Relaxed structures from a DFT study of ZnCl adsorbed on Rh(111)

They can include metastable forms and reference structures, such as a clean host or a free molecule. Learned potentials proposed many of the starting structures, and made any amorphous part.

A slab (ClRh64Zn), relaxed in rev-vdW-DF2 with the first 32 atoms held:
66
Lattice="10.7803 0 0 -5.3901 9.336 0 0 0 25" pbc="T T F"
Rh 0 1.556 6
Rh 2.695 1.556 6
Rh 5.39 1.556 6
Rh 8.085 1.556 6
Rh -1.347 3.89 6
Rh 1.347 3.89 6
Rh 4.043 3.89 6
Rh 6.738 3.89 6
Rh -2.695 6.224 6
Rh 0 6.224 6
Rh 2.695 6.224 6
Rh 5.39 6.224 6
Rh -4.043 8.558 6
Rh -1.348 8.558 6
Rh 1.348 8.558 6
Rh 4.043 8.558 6
Rh 1.347 0.778 8.2
Rh 4.043 0.778 8.2
Rh 6.738 0.778 8.2
Rh 9.433 0.778 8.2
Rh 0 3.112 8.2
Rh 2.695 3.112 8.2
Rh 5.39 3.112 8.2
Rh 8.085 3.112 8.2
Rh -1.347 5.446 8.2
Rh 1.347 5.446 8.2
Rh 4.043 5.446 8.2
Rh 6.738 5.446 8.2
Rh -2.695 7.78 8.2
Rh 0 7.78 8.2
Rh 2.695 7.78 8.2
Rh 5.39 7.78 8.2
Rh 2.69 0.003 10.366
Rh 5.386 0.004 10.365
Rh 8.078 0.003 10.364
Rh 10.774 0.004 10.367
Rh 1.342 2.337 10.369
Rh 4.039 2.338 10.365
Rh 6.732 2.337 10.38
Rh 9.426 2.338 10.364
Rh -0.008 4.669 10.37
Rh 2.692 4.67 10.371
Rh 5.385 4.669 10.365
Rh 8.08 4.669 10.365
Rh -1.353 7.005 10.37
Rh 1.343 7.008 10.37
Rh 4.037 7.005 10.369
Rh 6.732 7.005 10.366
Rh 8.099 1.548 12.547
Rh -0.008 1.562 12.534
Rh 2.687 1.56 12.533
Rh 5.36 1.55 12.547
Rh -1.351 3.897 12.536
Rh 1.338 3.894 12.534
Rh 4.029 3.898 12.536
Rh 6.728 3.919 12.547
Rh -2.704 6.23 12.534
Rh -0.007 6.228 12.533
Rh 2.687 6.23 12.534
Rh 5.383 6.229 12.533
Rh -4.051 8.563 12.529
Rh -1.357 8.562 12.534
Rh 1.34 8.558 12.536
Rh 4.034 8.562 12.534
Zn 6.74 2.332 14.61
Cl 6.731 2.337 16.724

A slab (ClRh64Zn), relaxed in rev-vdW-DF2 with the first 32 atoms held:
66
Lattice="10.7803 0 0 -5.3901 9.336 0 0 0 25" pbc="T T F"
Rh 0 1.556 6
Rh 2.695 1.556 6
Rh 5.39 1.556 6
Rh 8.085 1.556 6
Rh -1.347 3.89 6
Rh 1.347 3.89 6
Rh 4.043 3.89 6
Rh 6.738 3.89 6
Rh -2.695 6.224 6
Rh 0 6.224 6
Rh 2.695 6.224 6
Rh 5.39 6.224 6
Rh -4.043 8.558 6
Rh -1.348 8.558 6
Rh 1.348 8.558 6
Rh 4.043 8.558 6
Rh 1.347 0.778 8.2
Rh 4.043 0.778 8.2
Rh 6.738 0.778 8.2
Rh 9.433 0.778 8.2
Rh 0 3.112 8.2
Rh 2.695 3.112 8.2
Rh 5.39 3.112 8.2
Rh 8.085 3.112 8.2
Rh -1.347 5.446 8.2
Rh 1.347 5.446 8.2
Rh 4.043 5.446 8.2
Rh 6.738 5.446 8.2
Rh -2.695 7.78 8.2
Rh 0 7.78 8.2
Rh 2.695 7.78 8.2
Rh 5.39 7.78 8.2
Rh 2.692 0.002 10.369
Rh 5.386 0.004 10.372
Rh 8.078 0.004 10.37
Rh 10.772 0.003 10.369
Rh 1.342 2.337 10.369
Rh 4.038 2.337 10.362
Rh 6.732 2.335 10.372
Rh 9.427 2.337 10.362
Rh -0.006 4.671 10.369
Rh 2.69 4.672 10.369
Rh 5.387 4.669 10.369
Rh 8.078 4.67 10.37
Rh -1.353 7.008 10.37
Rh 1.342 7.005 10.362
Rh 4.036 7.007 10.369
Rh 6.732 7.005 10.365
Rh -0.006 1.561 12.532
Rh 2.685 1.56 12.533
Rh 5.36 1.574 12.545
Rh 8.099 1.572 12.543
Rh -1.353 3.896 12.532
Rh 1.34 3.895 12.533
Rh 4.034 3.898 12.533
Rh 6.729 3.898 12.543
Rh -2.705 6.23 12.532
Rh -0.008 6.227 12.532
Rh 2.688 6.228 12.532
Rh 5.384 6.229 12.532
Rh 1.341 8.54 12.543
Rh -4.05 8.562 12.532
Rh -1.358 8.562 12.543
Rh 4.036 8.563 12.543
Zn 6.727 0.785 14.607
Cl 6.732 0.785 16.721

A slab (ClRh64Zn), relaxed in rev-vdW-DF2 with the first 32 atoms held:
66
Lattice="10.7803 0 0 -5.3901 9.336 0 0 0 25" pbc="T T F"
Rh 0 1.556 6
Rh 2.695 1.556 6
Rh 5.39 1.556 6
Rh 8.085 1.556 6
Rh -1.347 3.89 6
Rh 1.347 3.89 6
Rh 4.043 3.89 6
Rh 6.738 3.89 6
Rh -2.695 6.224 6
Rh 0 6.224 6
Rh 2.695 6.224 6
Rh 5.39 6.224 6
Rh -4.043 8.558 6
Rh -1.348 8.558 6
Rh 1.348 8.558 6
Rh 4.043 8.558 6
Rh 1.347 0.778 8.2
Rh 4.043 0.778 8.2
Rh 6.738 0.778 8.2
Rh 9.433 0.778 8.2
Rh 0 3.112 8.2
Rh 2.695 3.112 8.2
Rh 5.39 3.112 8.2
Rh 8.085 3.112 8.2
Rh -1.347 5.446 8.2
Rh 1.347 5.446 8.2
Rh 4.043 5.446 8.2
Rh 6.738 5.446 8.2
Rh -2.695 7.78 8.2
Rh 0 7.78 8.2
Rh 2.695 7.78 8.2
Rh 5.39 7.78 8.2
Rh 2.689 0.003 10.369
Rh 5.385 0.003 10.362
Rh 8.08 0.001 10.372
Rh 10.775 0.003 10.362
Rh 1.342 2.337 10.369
Rh 4.038 2.338 10.369
Rh 6.734 2.335 10.368
Rh 9.426 2.336 10.37
Rh -0.005 4.673 10.37
Rh 2.69 4.671 10.362
Rh 5.384 4.673 10.369
Rh 8.08 4.671 10.365
Rh -1.351 7.004 10.368
Rh 1.344 7.006 10.372
Rh 4.035 7.006 10.37
Rh 6.73 7.005 10.369
Rh -0.006 1.562 12.532
Rh 2.687 1.561 12.533
Rh 5.381 1.563 12.532
Rh 8.076 1.564 12.543
Rh -1.358 3.896 12.532
Rh 1.339 3.892 12.532
Rh 4.035 3.894 12.532
Rh 6.73 3.895 12.532
Rh -2.703 6.228 12.532
Rh -0.011 6.228 12.543
Rh 2.688 6.205 12.543
Rh 5.382 6.228 12.543
Rh -4.05 8.563 12.532
Rh -1.358 8.562 12.532
Rh 1.316 8.576 12.545
Rh 4.055 8.573 12.543
Zn 2.682 7.787 14.606
Cl 2.677 7.79 16.721

A slab (ClRh64Zn), relaxed in rev-vdW-DF2 with the first 32 atoms held:
66
Lattice="10.7803 0 0 -5.3901 9.336 0 0 0 25" pbc="T T F"
Rh 0 1.556 6
Rh 2.695 1.556 6
Rh 5.39 1.556 6
Rh 8.085 1.556 6
Rh -1.347 3.89 6
Rh 1.347 3.89 6
Rh 4.043 3.89 6
Rh 6.738 3.89 6
Rh -2.695 6.224 6
Rh 0 6.224 6
Rh 2.695 6.224 6
Rh 5.39 6.224 6
Rh -4.043 8.558 6
Rh -1.348 8.558 6
Rh 1.348 8.558 6
Rh 4.043 8.558 6
Rh 1.347 0.778 8.2
Rh 4.043 0.778 8.2
Rh 6.738 0.778 8.2
Rh 9.433 0.778 8.2
Rh 0 3.112 8.2
Rh 2.695 3.112 8.2
Rh 5.39 3.112 8.2
Rh 8.085 3.112 8.2
Rh -1.347 5.446 8.2
Rh 1.347 5.446 8.2
Rh 4.043 5.446 8.2
Rh 6.738 5.446 8.2
Rh -2.695 7.78 8.2
Rh 0 7.78 8.2
Rh 2.695 7.78 8.2
Rh 5.39 7.78 8.2
Rh 9.432 2.333 10.346
Rh 1.347 7.003 10.346
Rh 0.002 0.003 10.364
Rh 2.69 0.007 10.367
Rh 5.382 0.004 10.364
Rh 8.083 0.001 10.36
Rh 4.033 2.34 10.364
Rh 6.731 2.339 10.364
Rh 1.34 2.356 10.392
Rh -0.008 4.673 10.372
Rh 2.672 4.663 10.393
Rh 5.382 4.669 10.367
Rh 8.08 4.675 10.368
Rh -4.036 6.998 10.38
Rh -1.357 7.003 10.368
Rh 4.041 6.999 10.364
Rh -0.015 1.543 12.524
Rh 8.071 1.546 12.523
Rh 2.689 1.556 12.534
Rh 5.378 1.563 12.531
Rh -1.402 3.832 12.496
Rh 4.04 3.895 12.534
Rh 6.714 3.892 12.537
Rh 2.699 6.243 12.524
Rh 5.381 6.226 12.535
Rh 0.023 6.301 12.497
Rh -4.049 8.565 12.535
Rh -1.361 8.577 12.537
Rh 1.349 8.575 12.523
Rh 4.037 8.562 12.529
Rh 1.323 3.904 12.65
Rh -2.711 6.233 12.604
Zn -1.117 5.314 14.513
Cl 0.91 4.138 15.047

A slab (ClRh64Zn), relaxed in rev-vdW-DF2 with the first 32 atoms held:
66
Lattice="10.7803 0 0 -5.3901 9.336 0 0 0 25" pbc="T T F"
Rh 0 1.556 6
Rh 2.695 1.556 6
Rh 5.39 1.556 6
Rh 8.085 1.556 6
Rh -1.347 3.89 6
Rh 1.347 3.89 6
Rh 4.043 3.89 6
Rh 6.738 3.89 6
Rh -2.695 6.224 6
Rh 0 6.224 6
Rh 2.695 6.224 6
Rh 5.39 6.224 6
Rh -4.043 8.558 6
Rh -1.348 8.558 6
Rh 1.348 8.558 6
Rh 4.043 8.558 6
Rh 1.347 0.778 8.2
Rh 4.043 0.778 8.2
Rh 6.738 0.778 8.2
Rh 9.433 0.778 8.2
Rh 0 3.112 8.2
Rh 2.695 3.112 8.2
Rh 5.39 3.112 8.2
Rh 8.085 3.112 8.2
Rh -1.347 5.446 8.2
Rh 1.347 5.446 8.2
Rh 4.043 5.446 8.2
Rh 6.738 5.446 8.2
Rh -2.695 7.78 8.2
Rh 0 7.78 8.2
Rh 2.695 7.78 8.2
Rh 5.39 7.78 8.2
Rh 2.688 0.005 10.367
Rh 5.382 0.008 10.367
Rh 8.079 0.004 10.367
Rh 10.774 0.003 10.364
Rh 1.344 2.338 10.361
Rh 4.039 2.347 10.383
Rh 6.727 2.344 10.365
Rh 9.426 2.338 10.364
Rh -0.004 4.67 10.367
Rh 2.697 4.669 10.381
Rh 5.377 4.668 10.402
Rh 8.078 4.675 10.358
Rh -1.363 7 10.373
Rh 1.344 7.002 10.366
Rh 4.04 6.998 10.364
Rh 6.733 7.002 10.359
Rh 2.678 1.543 12.526
Rh 5.391 1.543 12.53
Rh -0.01 1.56 12.527
Rh 8.081 1.551 12.532
Rh -1.352 3.897 12.53
Rh 1.316 3.897 12.53
Rh 6.784 3.857 12.538
Rh -2.701 6.232 12.546
Rh -0.016 6.231 12.532
Rh 2.67 6.249 12.53
Rh 5.371 6.29 12.536
Rh -4.052 8.567 12.533
Rh -1.355 8.56 12.531
Rh 1.335 8.564 12.53
Rh 4.03 8.573 12.53
Rh 3.994 3.875 12.624
Zn 5.695 4.843 14.547
Cl 3.716 3.761 15.087
